Relaxed crystal structures

Fe2Ga2Te5 (Cmcm), relaxed in r2SCAN+rVV10:
{"group": "Cmcm", "cell": {"a": 4.065, "b": 7.247, "c": 33.232}, "sites": [["Fe", "8f", 0, 0.1961, 0.2099], ["Ga", "8f", 0, 0.1708, 0.5887], ["Te", "4c", 0, 0.5192, 0.25], ["Te", "8f", 0, 0.1424, 0.666], ["Te", "8f", 0, 0.1605, 0.0519]]}

Fe2Ga2Te5 (C2), relaxed in r2SCAN+rVV10:
{"group": "C2", "cell": {"a": 5.954, "b": 29.499, "c": 6.052, "beta": 90.24}, "sites": [["Ga", "2b", 0, 0.5, 0.5], ["Fe", "2a", 0, 0.5988, 0], ["Ga", "2b", 0, 0.0986, 0.5], ["Ga", "2a", 0, 0.1965, 0], ["Ga", "2a", 0, 0.7969, 0], ["Fe", "2b", 0, 0.2954, 0.5], ["Fe", "2a", 0, 0.4033, 0], ["Fe", "2b", 0, 0.9007, 0.5], ["Te", "4c", 0.235, 0.047, 0.2337], ["Te", "4c", 0.2672, 0.1515, 0.7338], ["Te", "4c", 0.2644, 0.2445, 0.2633], ["Te", "4c", 0.246, 0.3491, 0.7471], ["Te", "4c", 0.2624, 0.452, 0.242]]}

Fe2Ga2Te5 (Pmmn), relaxed in r2SCAN+rVV10:
{"group": "Pmmn", "origin": 2, "cell": {"a": 20.838, "b": 4.087, "c": 6.059}, "sites": [["Fe", "4f", 0.0441, 0.25, 0.0125], ["Ga", "4f", 0.8417, 0.25, 0.4757], ["Te", "4f", 0.952, 0.25, 0.7222], ["Te", "4f", 0.1535, 0.25, 0.7949], ["Te", "2b", 0.25, 0.75, 0.2429]]}

Fe2Ga2Te5 (C2), relaxed in r2SCAN+rVV10:
{"group": "C2", "cell": {"a": 29.238, "b": 6.124, "c": 5.709, "beta": 90.5}, "sites": [["Fe", "4c", 0.0429, 0, 0.2707], ["Fe", "4c", 0.045, 0.9909, 0.7266], ["Ga", "4c", 0.1459, 0.9879, 0.2414], ["Ga", "4c", 0.2491, 0.4885, 0.2508], ["Te", "2a", 0, 0.7239, 0], ["Te", "2b", 0, 0.3094, 0.5], ["Te", "4c", 0.0956, 0.2506, 0.9954], ["Te", "4c", 0.0983, 0.7232, 0.4965], ["Te", "4c", 0.1946, 0.2539, 0.5217], ["Te", "4c", 0.1949, 0.7198, 0.97]]}

Fe2Ga2Te5 (Pmmn), relaxed in r2SCAN+rVV10:
{"group": "Pmmn", "origin": 2, "cell": {"a": 20.953, "b": 4.018, "c": 6.245}, "sites": [["Fe", "4f", 0.039, 0.25, 0.0017], ["Ga", "4f", 0.8402, 0.25, 0.9519], ["Te", "4f", 0.9477, 0.25, 0.7127], ["Te", "4f", 0.1474, 0.25, 0.7764], ["Te", "2b", 0.25, 0.75, 0.3242]]}

Fe2Ga2Te5 (P4), relaxed in r2SCAN+rVV10:
{"group": "P4", "cell": {"a": 9.28, "c": 6.172}, "sites": [["Fe", "4d", 0.1757, 0.0852, 0], ["Ga", "4d", 0.2662, 0.4068, 0.0389], ["Te", "1a", 0, 0, 0.3195], ["Te", "4d", 0.3016, 0.9006, 0.7409], ["Te", "4d", 0.3739, 0.196, 0.28], ["Te", "1b", 0.5, 0.5, 0.7909]]}

Fe2Ga2Te5 (P2), relaxed in r2SCAN+rVV10:
{"group": "P2", "cell": {"a": 5.705, "b": 6.144, "c": 57.852, "beta": 90.12}, "sites": [["Fe", "2e", 0.2268, 0, 0.1671], ["Fe", "2e", 0.2267, 0.9928, 0.9296], ["Fe", "2e", 0.2266, 0.9942, 0.8779], ["Fe", "2e", 0.2278, 0.9928, 0.9741], ["Fe", "2e", 0.2289, 0.9928, 0.0259], ["Fe", "2e", 0.229, 0.993, 0.1222], ["Fe", "2e", 0.23, 0.9914, 0.8338], ["Fe", "2e", 0.2295, 0.9926, 0.0704], ["Ga", "2e", 0.2439, 0.005, 0.2712], ["Ga", "2e", 0.2459, 0.5054, 0.324], ["Ga", "2e", 0.2482, 0.5053, 0.4238], ["Ga", "2e", 0.2495, 0.0053, 0.4769], ["Ga", "2e", 0.2519, 0.0054, 0.5767], ["Ga", "2e", 0.2529, 0.5052, 0.6298], ["Ga", "2e", 0.2556, 0.5039, 0.7296], ["Ga", "2e", 0.2602, 0.0038, 0.7818], ["Te", "1a", 0, 0.2679, 0], ["Te", "1b", 0, 0.278, 0.5], ["Te", "1c", 0.5, 0.738, 0], ["Te", "1d", 0.5, 0.7327, 0.5], ["Te", "2e", 0.0011, 0.6814, 0.0481], ["Te", "2e", 0.0018, 0.2687, 0.0963], ["Te", "2e", 0.0031, 0.7781, 0.6528], ["Te", "2e", 0.0042, 0.2677, 0.8059], ["Te", "2e", 0.008, 0.6823, 0.1449], ["Te", "2e", 0.0169, 0.7393, 0.243], ["Te", "2e", 0.0199, 0.2392, 0.3957], ["Te", "2e", 0.0235, 0.7393, 0.5485], ["Te", "2e", 0.0286, 0.2386, 0.7012], ["Te", "2e", 0.4676, 0.272, 0.2429], ["Te", "2e", 0.4754, 0.7714, 0.3957], ["Te", "2e", 0.4788, 0.2715, 0.5485], ["Te", "2e", 0.4809, 0.7711, 0.7014], ["Te", "2e", 0.4946, 0.7421, 0.1928], ["Te", "2e", 0.4957, 0.2327, 0.3472], ["Te", "2e", 0.4974, 0.7385, 0.9036], ["Te", "2e", 0.4991, 0.2636, 0.9518], ["Te", "2e", 0.4993, 0.2656, 0.1443]]}

Fe2Ga2Te5 (Pmn21), relaxed in r2SCAN+rVV10:
{"group": "Pmn2_1", "cell": {"a": 29.253, "b": 5.705, "c": 6.124}, "sites": [["Fe", "4b", 0.0432, 0.222, 0], ["Fe", "4b", 0.0447, 0.7661, 0.0068], ["Ga", "4b", 0.146, 0.2536, 0.0111], ["Ga", "4b", 0.249, 0.2491, 0.5104], ["Te", "2a", 0, 0.4953, 0.2753], ["Te", "2a", 0, 0.9787, 0.6896], ["Te", "4b", 0.0954, 0.4962, 0.7482], ["Te", "4b", 0.0983, 0.9964, 0.2751], ["Te", "4b", 0.1949, 0.5279, 0.279], ["Te", "4b", 0.1947, 0.9756, 0.7451]]}

Fe2Ga2Te5 (P-4), relaxed in r2SCAN+rVV10:
{"group": "P-4", "cell": {"a": 5.814, "c": 60.604}, "sites": [["Ga", "1a", 0, 0, 0], ["Ga", "1c", 0.5, 0.5, 0], ["Ga", "2g", 0, 0.5, 0.9484], ["Ga", "2e", 0, 0, 0.0954], ["Ga", "2g", 0, 0.5, 0.1474], ["Ga", "2g", 0, 0.5, 0.8529], ["Ga", "2f", 0.5, 0.5, 0.1994], ["Ga", "2g", 0, 0.5, 0.2498], ["Ga", "2g", 0, 0.5, 0.7502], ["Fe", "2e", 0, 0, 0.3486], ["Fe", "2f", 0.5, 0.5, 0.3486], ["Fe", "2g", 0, 0.5, 0.3486], ["Fe", "2g", 0, 0.5, 0.6514], ["Fe", "2e", 0, 0, 0.4495], ["Fe", "2f", 0.5, 0.5, 0.4495], ["Fe", "2g", 0, 0.5, 0.4495], ["Fe", "2g", 0, 0.5, 0.5505], ["Te", "4h", 0.2286, 0.2724, 0.027], ["Te", "4h", 0.252, 0.7146, 0.0738], ["Te", "4h", 0.2695, 0.2728, 0.1204], ["Te", "4h", 0.2315, 0.7697, 0.1746], ["Te", "4h", 0.227, 0.2271, 0.2209], ["Te", "4h", 0.2494, 0.7506, 0.2749], ["Te", "4h", 0.25, 0.25, 0.3219], ["Te", "4h", 0.25, 0.75, 0.3754], ["Te", "4h", 0.25, 0.25, 0.4227], ["Te", "4h", 0.25, 0.75, 0.4762]]}

Fe2Ga2Te5 (C2), relaxed in r2SCAN+rVV10:
{"group": "C2", "cell": {"a": 115.47, "b": 6.071, "c": 5.778, "beta": 92.73}, "sites": [["Fe", "4c", 0.013, 0.0001, 0.2396], ["Fe", "4c", 0.013, 0.0001, 0.7853], ["Fe", "4c", 0.0353, 0.0001, 0.2608], ["Fe", "4c", 0.0353, 0, 0.8071], ["Fe", "4c", 0.0613, 0, 0.8337], ["Fe", "4c", 0.0612, 0.0011, 0.2866], ["Fe", "4c", 0.0834, 0.9983, 0.3119], ["Fe", "4c", 0.0838, 0.0073, 0.8582], ["Ga", "4c", 0.1094, 0.0097, 0.3699], ["Ga", "4c", 0.1359, 0.0111, 0.8924], ["Ga", "4c", 0.1355, 0.5097, 0.3915], ["Ga", "4c", 0.1625, 0.5112, 0.9169], ["Ga", "4c", 0.1851, 0.0112, 0.9385], ["Ga", "4c", 0.2121, 0.0111, 0.4641], ["Ga", "4c", 0.2116, 0.5111, 0.9637], ["Ga", "4c", 0.2387, 0.5111, 0.4893], ["Te", "2a", 0, 0.2772, 0], ["Te", "2b", 0, 0.7452, 0.5], ["Te", "4c", 0.0242, 0.2706, 0.5232], ["Te", "4c", 0.0242, 0.6868, 0.0231], ["Te", "4c", 0.0483, 0.278, 0.0466], ["Te", "4c", 0.0483, 0.7455, 0.5457], ["Te", "4c", 0.0724, 0.2724, 0.573], ["Te", "4c", 0.0727, 0.6873, 0.0644], ["Te", "4c", 0.0974, 0.2764, 0.1025], ["Te", "4c", 0.0966, 0.7467, 0.6011], ["Te", "4c", 0.1217, 0.2787, 0.6536], ["Te", "4c", 0.1218, 0.7447, 0.1059], ["Te", "4c", 0.1497, 0.2449, 0.178], ["Te", "4c", 0.1496, 0.7765, 0.6316], ["Te", "4c", 0.1738, 0.2619, 0.6459], ["Te", "4c", 0.1738, 0.7603, 0.2096], ["Te", "4c", 0.1979, 0.2754, 0.2234], ["Te", "4c", 0.1979, 0.747, 0.678], ["Te", "4c", 0.2258, 0.2469, 0.7498], ["Te", "4c", 0.2258, 0.7754, 0.2044], ["Te", "4c", 0.25, 0.2611, 0.2182]]}

Fe2Ga2Te5 (P-1), relaxed in r2SCAN+rVV10:
{"group": "P-1", "cell": {"a": 4.046, "b": 8.89, "c": 29.468, "alpha": 92.14, "beta": 90.29, "gamma": 102.55}, "sites": [["Fe", "2i", 0.1303, 0.1711, 0.1725], ["Fe", "2i", 0.1807, 0.3872, 0.9909], ["Fe", "2i", 0.2579, 0.5226, 0.0657], ["Fe", "2i", 0.2837, 0.6422, 0.9559], ["Ga", "2i", 0.1486, 0.2872, 0.5337], ["Ga", "2i", 0.2753, 0.5498, 0.5634], ["Ga", "2i", 0.3465, 0.7082, 0.354], ["Ga", "2i", 0.4781, 0.9466, 0.245], ["Te", "2i", 0.0645, 0.1272, 0.2679], ["Te", "2i", 0.0734, 0.1275, 0.6097], ["Te", "2i", 0.1442, 0.2181, 0.0788], ["Te", "2i", 0.2061, 0.4158, 0.3787], ["Te", "2i", 0.2101, 0.4161, 0.8802], ["Te", "2i", 0.291, 0.637, 0.8109], ["Te", "2i", 0.3306, 0.665, 0.2677], ["Te", "2i", 0.3984, 0.8073, 0.5189], ["Te", "2i", 0.4238, 0.8007, 0.0346], ["Te", "2i", 0.4722, 0.0312, 0.8441]]}
